Relaxed structures: P42/mnm CoF2(100) on P41212 TeO2(100)

5 cells of CoF2(100) on 2 of TeO2(100), with [010] along [010]; the film is strained by +3.1% and −4.4% in the plane and +0.8% along its normal. The learned potential PET-MAD placed the film on the substrate, for up to three pairs of terminations. DFT then relaxed up to 6 Å on each side of the interface, with the rest of the substrate held and the rest of the film rigid, and the same atoms of each slab alone.

The strained slab of P42/mnm CoF2(100) alone (40 Co and 80 F atoms), relaxed in r2SCAN+rVV10:
120
Lattice="4.7759 0 0 0 15.2001 0 0 0 32" pbc="T T F"
F 2.967 0.678 6.737
F 2.966 3.719 6.736
F 2.967 6.758 6.736
F 2.967 9.799 6.738
F 2.967 12.839 6.736
Co 2.379 2.199 7.759
Co 2.38 5.238 7.759
Co 2.381 8.278 7.76
Co 2.381 11.319 7.761
Co 2.381 14.359 7.76
F 1.316 0.679 8.667
F 1.315 3.719 8.666
F 1.316 6.759 8.667
F 1.319 9.799 8.669
F 1.317 12.839 8.669
F 3.756 2.201 9.226
F 3.757 5.241 9.226
F 3.758 8.28 9.226
F 3.757 11.321 9.228
F 3.757 14.361 9.227
Co 4.734 0.681 10.149
Co 4.734 3.72 10.148
Co 4.734 6.76 10.149
Co 4.735 9.8 10.149
Co 4.734 12.841 10.149
F 0.916 2.201 11.087
F 0.915 5.24 11.088
F 0.916 8.28 11.086
F 0.916 11.321 11.086
F 0.916 14.361 11.087
F 3.307 0.68 11.563
F 3.307 3.72 11.563
F 3.307 6.76 11.563
F 3.307 9.8 11.562
F 3.307 12.84 11.563
Co 2.355 2.2 12.501
Co 2.355 5.24 12.501
Co 2.355 8.28 12.501
Co 2.355 11.32 12.501
Co 2.355 14.36 12.501
F 1.427 0.682 13.445
F 1.427 3.722 13.445
F 1.427 6.762 13.445
F 1.427 9.802 13.445
F 1.427 12.842 13.445
F 3.82 2.204 13.885
F 3.82 5.244 13.885
F 3.82 8.284 13.885
F 3.82 11.324 13.885
F 3.82 14.364 13.885
Co 4.741 0.681 14.835
Co 4.741 3.721 14.835
Co 4.741 6.761 14.835
Co 4.741 9.802 14.835
Co 4.741 12.841 14.835
F 0.886 2.198 15.786
F 0.886 5.238 15.786
F 0.886 8.278 15.786
F 0.886 11.318 15.786
F 0.886 14.358 15.786
F 3.275 0.677 16.219
F 3.275 3.717 16.219
F 3.275 6.757 16.219
F 3.275 9.797 16.219
F 3.275 12.837 16.219
Co 2.355 2.2 17.169
Co 2.355 5.24 17.169
Co 2.355 8.28 17.169
Co 2.355 11.32 17.169
Co 2.355 14.36 17.169
F 1.427 0.682 18.114
F 1.427 3.722 18.114
F 1.427 6.762 18.114
F 1.427 9.802 18.114
F 1.427 12.842 18.114
F 3.82 2.204 18.554
F 3.82 5.244 18.554
F 3.82 8.284 18.554
F 3.82 11.324 18.554
F 3.82 14.364 18.554
Co 4.741 0.681 19.504
Co 4.741 3.721 19.504
Co 4.741 6.761 19.504
Co 4.741 9.802 19.504
Co 4.741 12.841 19.504
F 0.904 2.2 20.444
F 0.904 5.24 20.444
F 0.904 8.28 20.444
F 0.904 11.32 20.444
F 0.904 14.36 20.444
F 3.295 0.68 20.927
F 3.295 3.72 20.927
F 3.295 6.76 20.927
F 3.295 9.8 20.927
F 3.295 12.84 20.927
Co 2.348 2.201 21.865
Co 2.348 5.241 21.865
Co 2.348 8.281 21.865
Co 2.348 11.321 21.865
Co 2.348 14.361 21.865
F 1.368 0.681 22.774
F 1.368 3.721 22.774
F 1.368 6.761 22.774
F 1.368 9.801 22.774
F 1.368 12.841 22.774
F 3.695 2.2 23.356
F 3.695 5.24 23.356
F 3.695 8.28 23.356
F 3.695 11.32 23.356
F 3.695 14.36 23.356
Co 4.771 0.678 24.243
Co 4.771 3.718 24.243
Co 4.771 6.758 24.243
Co 4.771 9.798 24.243
Co 4.771 12.838 24.243
F 0.578 2.198 25.258
F 0.578 5.238 25.258
F 0.578 8.278 25.258
F 0.578 11.318 25.258
F 0.578 14.358 25.258
